Relaxed structures: Fm-3m Co(110) on P63/m Nb3S4(10-10)

4 cells of Co(110) on 1 of Nb3S4(10-10), with [001] along [0001]; the film is strained by −3.2% and −3.4% in the plane and +3.6% along its normal. The learned potential PET-MAD placed the film on the substrate, for up to three pairs of terminations. DFT then relaxed up to 6 Å on each side of the interface, with the rest of the substrate held and the rest of the film rigid, and the same atoms of each slab alone.

The interface (Co40Nb12S16), relaxed in r2SCAN+rVV10:
68
Lattice="3.3848 0 0 0 9.5864 0 0 0 43.2" pbc="T T F"
Nb 0.849 5.405 7.62
S 0.851 3.073 7.838
S 2.539 6.633 8.895
Nb 2.545 4.138 9.314
S 2.54 1.959 10.777
S 0.846 4.811 11.177
S 0.847 8.518 11.288
Nb 2.54 6.75 11.518
Nb 0.849 1.276 12.428
Nb 2.539 3.545 12.686
Nb 0.846 7.66 13.619
S 2.539 5.895 13.85
S 2.539 0 13.945
S 0.846 2.865 14.327
Nb 0.846 0.68 15.777
S 0.846 7.823 16.235
S 2.539 1.763 17.19
Nb 2.539 8.906 17.648
S 2.534 6.663 19.07
S 0.843 9.547 19.454
S 0.842 3.662 19.635
Nb 2.534 1.899 19.782
Nb 0.841 6.009 20.737
Nb 2.534 8.307 20.917
Nb 0.84 2.832 21.976
S 2.533 0.988 22.091
S 2.533 4.767 22.263
S 0.84 7.609 22.644
Co 2.529 8.587 23.983
Co 2.527 1.449 24.191
Co 2.527 3.781 24.23
Co 2.526 6.172 24.15
Co 0.834 7.38 25.322
Co 0.835 0.193 25.372
Co 0.835 2.585 25.379
Co 0.834 4.968 25.443
Co 2.526 6.164 26.646
Co 2.527 8.568 26.583
Co 2.527 1.361 26.663
Co 2.526 3.762 26.691
Co 0.834 0.155 27.899
Co 0.834 2.552 27.921
Co 0.834 4.959 27.916
Co 0.834 7.359 27.866
Co 2.526 1.352 29.174
Co 2.526 3.756 29.185
Co 2.526 6.157 29.171
Co 2.526 8.543 29.159
Co 0.834 0.158 30.434
Co 0.834 2.554 30.434
Co 0.834 4.951 30.434
Co 0.834 7.348 30.434
Co 2.526 1.356 31.717
Co 2.526 3.753 31.717
Co 2.526 6.149 31.717
Co 2.526 8.546 31.717
Co 0.834 0.158 33
Co 0.834 2.554 33
Co 0.834 4.951 33
Co 0.834 7.348 33
Co 2.526 1.356 34.283
Co 2.526 3.753 34.283
Co 2.526 6.149 34.283
Co 2.526 8.546 34.283
Co 0.834 0.158 35.566
Co 0.834 2.554 35.566
Co 0.834 4.951 35.566
Co 0.834 7.348 35.566

The strained slab of Fm-3m Co(110) alone (Co40), relaxed in r2SCAN+rVV10:
40
Lattice="3.3848 0 0 0 9.5864 0 0 0 25.6" pbc="T T F"
Co 2.529 1.334 7.198
Co 2.529 3.731 7.198
Co 2.529 6.127 7.198
Co 2.529 8.524 7.198
Co 0.836 0.135 8.328
Co 0.836 2.531 8.328
Co 0.836 4.928 8.328
Co 0.836 7.325 8.328
Co 2.529 1.333 9.623
Co 2.529 3.73 9.623
Co 2.529 6.127 9.623
Co 2.529 8.523 9.623
Co 0.836 0.135 10.893
Co 0.836 2.532 10.893
Co 0.836 4.928 10.893
Co 0.836 7.325 10.893
Co 2.529 1.333 12.18
Co 2.529 3.73 12.18
Co 2.529 6.127 12.18
Co 2.529 8.523 12.18
Co 0.836 0.135 13.441
Co 0.836 2.532 13.441
Co 0.836 4.928 13.441
Co 0.836 7.325 13.441
Co 2.529 1.333 14.725
Co 2.529 3.73 14.725
Co 2.529 6.127 14.725
Co 2.529 8.523 14.725
Co 0.836 0.135 16.008
Co 0.836 2.532 16.008
Co 0.836 4.928 16.008
Co 0.836 7.325 16.008
Co 2.529 1.333 17.291
Co 2.529 3.73 17.291
Co 2.529 6.127 17.291
Co 2.529 8.523 17.291
Co 0.836 0.135 18.574
Co 0.836 2.532 18.574
Co 0.836 4.928 18.574
Co 0.836 7.325 18.574
